Relaxed structures from a DFT study of a free-standing (110) film of 8 cation layers cut from polar orthorhombic (Pca21) HfO2; polar axis c, with 1 × (O added as a peroxide) on each face per 36 Å² cell

They can include metastable forms, forms that only their symmetry keeps from distorting, and reference structures, such as a clean host or a free molecule. Many lattices were held, and may come from another functional. Learned potentials proposed many of the starting structures, and made any amorphous part.

A film (16 Hf and 34 O atoms), relaxed in r2SCAN+rVV10:
50
Lattice="5.0381 0 0 0 7.2419 0 0 0 29.4" pbc="T T F"
O 1.884 2.297 7.005
O 2.084 0.904 7.286
O 4.945 5.227 8.152
Hf 1.168 3.527 8.416
O 2.334 5.313 8.415
Hf 1.088 6.944 8.543
O 0.151 1.641 8.792
O 2.816 3.128 9.562
Hf 3.708 5.134 9.86
Hf 3.811 1.516 10.221
O 2.425 7.215 10.168
O 0.284 3.85 10.34
O 4.944 6.793 10.33
O 0.008 1.697 11.814
O 2.932 4.727 11.76
Hf 1.261 0.014 12.023
O 2.504 1.894 11.999
Hf 1.236 3.559 12.138
O 0.497 5.476 12.639
O 3.039 6.983 13.12
Hf 3.76 1.687 13.652
Hf 3.749 5.181 13.724
O 0.523 0.583 13.947
O 5.021 3.346 13.85
O 2.498 3.516 14.004
O 5.017 5.473 15.394
O 3.042 1.163 15.45
O 2.502 5.642 15.546
Hf 1.241 0.06 15.746
Hf 1.231 3.807 15.674
O 0.52 2.006 16.277
O 3.019 3.513 16.756
Hf 3.755 5.43 17.258
Hf 3.78 1.733 17.375
O 5.024 7.095 17.399
O 2.528 0.049 17.584
O 0.415 4.264 17.638
O 2.424 2.197 19.068
O 2.81 5.136 19.057
Hf 1.292 0.235 19.176
O 4.942 1.776 19.23
Hf 1.191 3.858 19.537
O 0.302 5.864 19.839
O 2.676 0.106 20.599
Hf 3.607 2.047 20.856
O 4.855 3.676 20.982
Hf 3.69 5.463 20.983
O 2.427 3.765 21.247
O 4.599 0.846 22.117
O 4.399 6.694 22.395

A film (16 Hf and 34 O atoms), relaxed in r2SCAN+rVV10:
50
Lattice="5.0381 0 0 0 7.2419 0 0 0 29.1" pbc="T T F"
O 2.3 2.228 6.982
O 2.685 1.06 7.791
O 0.004 5.256 7.89
O 2.434 5.343 8.116
Hf 1.276 3.56 8.195
Hf 1.164 6.939 8.381
O 0.281 1.664 8.543
O 2.935 3.222 9.349
Hf 3.758 5.143 9.634
Hf 3.751 1.466 9.818
O 4.99 6.819 10.049
O 2.473 7.044 10.013
O 0.438 3.958 10.06
O 5.001 1.739 11.484
O 3.012 4.678 11.53
O 2.479 1.878 11.664
Hf 1.237 0.057 11.784
Hf 1.247 3.561 11.889
O 0.525 5.492 12.379
O 3.037 6.994 12.857
Hf 3.75 1.707 13.334
Hf 3.758 5.188 13.456
O 5.026 3.355 13.593
O 0.525 0.632 13.672
O 2.501 3.503 13.729
O 0.001 5.497 15.117
O 3.071 1.178 15.162
O 2.517 5.65 15.267
Hf 1.243 3.821 15.406
Hf 1.264 0.08 15.467
O 0.556 2.018 16.02
O 3.044 3.529 16.472
Hf 3.775 5.447 16.98
Hf 3.799 1.747 17.088
O 0.007 7.109 17.12
O 2.546 0.063 17.299
O 0.436 4.283 17.36
O 2.443 2.213 18.786
O 2.83 5.151 18.777
Hf 1.311 0.253 18.894
O 4.96 1.793 18.95
Hf 1.211 3.874 19.261
O 0.323 5.882 19.562
O 2.696 0.123 20.316
Hf 3.627 2.063 20.575
O 4.874 3.693 20.703
Hf 3.709 5.481 20.704
O 2.446 3.782 20.968
O 4.615 0.864 21.839
O 4.414 6.712 22.118

A film (16 Hf and 34 O atoms), relaxed in r2SCAN+rVV10:
50
Lattice="5.0381 0 0 0 7.2419 0 0 0 28.5" pbc="T T F"
O 1.908 2.313 6.992
O 2.109 0.92 7.273
O 4.973 5.243 8.142
Hf 1.196 3.542 8.405
O 2.362 5.328 8.404
Hf 1.117 6.961 8.533
O 0.18 1.656 8.784
O 2.845 3.142 9.55
Hf 3.737 5.15 9.847
Hf 3.839 1.53 10.212
O 2.452 7.23 10.156
O 0.312 3.864 10.331
O 4.972 6.809 10.321
O 2.959 4.743 11.749
O 0.035 1.713 11.809
Hf 1.288 0.028 12.019
O 2.533 1.911 11.987
Hf 1.263 3.574 12.129
O 0.528 5.49 12.634
O 3.078 7.002 13.091
Hf 3.791 1.7 13.636
Hf 3.769 5.198 13.707
O 0.005 3.37 13.837
O 0.55 0.587 13.943
O 2.527 3.525 13.99
O 3.036 1.154 15.43
O 5.033 5.506 15.395
O 2.527 5.667 15.521
Hf 1.249 3.825 15.662
Hf 1.241 0.064 15.767
O 0.524 2.017 16.228
O 3.062 3.537 16.712
Hf 3.79 5.439 17.231
Hf 3.749 1.728 17.299
O 4.984 7.163 17.419
O 2.487 0.024 17.638
O 0.509 4.29 17.592
O 2.505 2.192 19.033
O 5.021 2.037 19.067
O 2.944 5.045 19.073
Hf 1.175 0.357 19.26
Hf 1.206 3.883 19.558
O 0.391 5.771 19.575
O 2.543 0.123 20.69
Hf 3.736 1.957 20.692
Hf 3.836 5.741 20.778
O 4.637 3.788 20.942
O 4.928 0.398 21.118
O 2.136 3.11 21.485
O 2.149 4.577 21.508
